Relaxed structures: P63/mmc WS2(0001) on F-43m InP(111)B

7 cells of WS2(0001) on 4 of InP(111)B, with [1-540] along [10-1]; the film is strained by −0.7% and −0.7% in the plane and +0.8% along its normal. The learned potential PET-MAD placed the film on the substrate, for up to three pairs of terminations. DFT then relaxed up to 6 Å on each side of the interface, with the rest of the substrate held and the rest of the film rigid, and the same atoms of each slab alone.

The interface (28 In, 28 P, 56 S and 28 W atoms), relaxed in r2SCAN+rVV10:
140
Lattice="8.3241 0 0 -4.162 7.2089 0 0 0 61.44" pbc="T T F"
P -2.079 6.01 6.705
In -2.077 3.839 8.273
In -3.952 7.098 8.279
In -0.203 7.091 8.28
P 6.247 1.202 8.862
In 2.088 3.614 9.164
P 2.087 1.191 9.454
P -0.014 4.817 9.453
P 4.189 4.822 9.454
In 6.242 1.203 11.643
In 2.081 1.203 11.979
In 0.002 4.806 11.979
In 4.161 4.806 11.98
P 0 2.403 12.739
P 4.162 2.403 12.739
P -2.081 6.007 12.739
P 2.081 6.007 12.739
In 0 2.403 15.288
In 4.162 2.403 15.288
In -2.081 6.007 15.288
In 2.081 6.007 15.288
P 0 0 16.137
P 4.162 0 16.137
P -2.081 3.604 16.137
P 2.081 3.604 16.137
In 0 0 18.686
In 4.162 0 18.686
In -2.081 3.604 18.686
In 2.081 3.604 18.686
P 2.081 1.202 19.536
P 6.243 1.202 19.536
P 0 4.806 19.536
P 4.162 4.806 19.536
In 2.081 1.202 22.084
In 6.243 1.202 22.084
In 0 4.806 22.084
In 4.162 4.806 22.084
P 0 2.403 22.934
P 4.162 2.403 22.934
P -2.081 6.007 22.934
P 2.081 6.007 22.934
In -0.01 2.388 25.476
In 4.151 2.409 25.491
In -2.102 6.021 25.477
In 2.087 6.026 25.476
P 8.318 0.003 26.279
P -2.055 3.627 26.336
P 2.037 3.632 26.331
P -0.007 7.177 26.34
In 8.319 0.003 28.82
In 4.152 0.482 28.844
In 2.481 3.372 28.829
In 5.821 3.374 28.837
P 2.001 1.171 29.908
P 6.312 1.17 29.902
P 4.143 4.888 29.906
S 4.79 0.7 33.012
S -0.547 1.731 33.007
S 2.421 2.768 33.009
S 5.395 3.787 33.01
S 0.039 4.821 33
S 3.009 5.859 33.008
S -2.343 6.872 33.007
W 6.578 0.362 34.578
W 1.232 1.387 34.576
W 4.201 2.418 34.578
W -1.148 3.446 34.578
W 1.824 4.481 34.578
W 4.793 5.505 34.578
W -0.559 6.536 34.579
S 4.794 0.701 36.15
S -0.551 1.731 36.148
S 2.419 2.763 36.149
S 5.392 3.789 36.15
S 0.04 4.821 36.147
S 3.011 5.854 36.149
S -2.341 6.878 36.149
S 6.581 0.362 39.27
S 1.23 1.392 39.27
S 4.202 2.422 39.27
S -1.149 3.452 39.27
S 1.824 4.482 39.27
S 4.797 5.512 39.27
S -0.554 6.542 39.27
W 4.796 0.706 40.839
W -0.555 1.736 40.839
W 2.418 2.766 40.839
W 5.391 3.796 40.839
W 0.04 4.825 40.839
W 3.013 5.855 40.839
W -2.338 6.885 40.839
S 6.581 0.363 42.408
S 1.229 1.393 42.408
S 4.202 2.423 42.408
S -1.149 3.453 42.408
S 1.824 4.482 42.408
S 4.797 5.512 42.408
S -0.554 6.542 42.408
S 4.793 0.707 45.533
S -0.558 1.737 45.533
S 2.415 2.767 45.533
S 5.388 3.797 45.533
S 0.036 4.827 45.533
S 3.009 5.856 45.533
S -2.342 6.886 45.533
W 6.577 0.364 47.101
W 1.226 1.394 47.101
W 4.199 2.424 47.101
W -1.152 3.454 47.101
W 1.821 4.483 47.101
W 4.794 5.513 47.101
W -0.558 6.543 47.101
S 4.794 0.707 48.67
S -0.557 1.737 48.67
S 2.415 2.767 48.67
S 5.388 3.796 48.67
S 0.037 4.826 48.67
S 3.01 5.856 48.67
S -2.341 6.886 48.67
S 6.575 0.361 51.724
S 1.224 1.391 51.724
S 4.197 2.421 51.724
S -1.154 3.451 51.724
S 1.819 4.481 51.724
S 4.792 5.51 51.724
S -0.56 6.54 51.724
W 4.79 0.704 53.293
W -0.561 1.734 53.293
W 2.412 2.763 53.293
W 5.385 3.793 53.293
W 0.034 4.823 53.293
W 3.007 5.853 53.293
W -2.344 6.883 53.293
S 6.576 0.361 54.861
S 1.225 1.391 54.861
S 4.198 2.42 54.861
S -1.153 3.45 54.861
S 1.82 4.48 54.861
S 4.793 5.51 54.861
S -0.559 6.54 54.861

The strained slab of P63/mmc WS2(0001) alone (56 S and 28 W atoms), relaxed in r2SCAN+rVV10:
84
Lattice="8.3241 0 0 -4.162 7.2089 0 0 0 35.84" pbc="T T F"
S 4.799 0.703 7.034
S -0.551 1.733 7.034
S 2.423 2.761 7.033
S 5.395 3.792 7.034
S 0.043 4.822 7.035
S 3.017 5.851 7.034
S -2.334 6.882 7.034
W 6.583 0.359 8.602
W 1.232 1.389 8.603
W 4.205 2.418 8.603
W -1.146 3.448 8.603
W 1.827 4.478 8.603
W 4.8 5.508 8.602
W -0.552 6.537 8.603
S 4.799 0.703 10.17
S -0.553 1.732 10.171
S 2.421 2.762 10.171
S 5.393 3.793 10.171
S 0.043 4.822 10.171
S 3.015 5.852 10.17
S -2.336 6.882 10.171
S 6.581 0.358 13.216
S 1.23 1.388 13.216
S 4.203 2.417 13.216
S -1.149 3.447 13.216
S 1.824 4.477 13.216
S 4.797 5.507 13.216
S -0.554 6.537 13.216
W 4.797 0.702 14.785
W -0.554 1.731 14.785
W 2.418 2.761 14.785
W 5.391 3.791 14.785
W 0.04 4.821 14.785
W 3.013 5.851 14.785
W -2.338 6.88 14.785
S 6.581 0.358 16.354
S 1.23 1.388 16.354
S 4.203 2.418 16.354
S -1.149 3.448 16.354
S 1.824 4.478 16.354
S 4.797 5.508 16.354
S -0.554 6.537 16.354
S 4.793 0.703 19.479
S -0.558 1.732 19.479
S 2.415 2.762 19.479
S 5.388 3.792 19.479
S 0.037 4.822 19.479
S 3.01 5.852 19.479
S -2.342 6.882 19.479
W 6.578 0.359 21.047
W 1.226 1.389 21.047
W 4.199 2.419 21.047
W -1.152 3.449 21.047
W 1.821 4.479 21.047
W 4.794 5.509 21.047
W -0.557 6.538 21.047
S 4.794 0.702 22.616
S -0.557 1.732 22.616
S 2.416 2.762 22.616
S 5.389 3.792 22.616
S 0.037 4.822 22.616
S 3.01 5.851 22.616
S -2.341 6.881 22.616
S 6.576 0.356 25.671
S 1.225 1.386 25.671
S 4.197 2.416 25.671
S -1.154 3.446 25.671
S 1.819 4.476 25.671
S 4.792 5.506 25.671
S -0.559 6.536 25.671
W 4.791 0.699 27.239
W -0.56 1.729 27.239
W 2.413 2.759 27.239
W 5.385 3.789 27.239
W 0.034 4.818 27.239
W 3.007 5.848 27.239
W -2.344 6.878 27.239
S 6.577 0.356 28.807
S 1.226 1.386 28.807
S 4.198 2.416 28.807
S -1.153 3.445 28.807
S 1.82 4.475 28.807
S 4.793 5.505 28.807
S -0.558 6.535 28.807
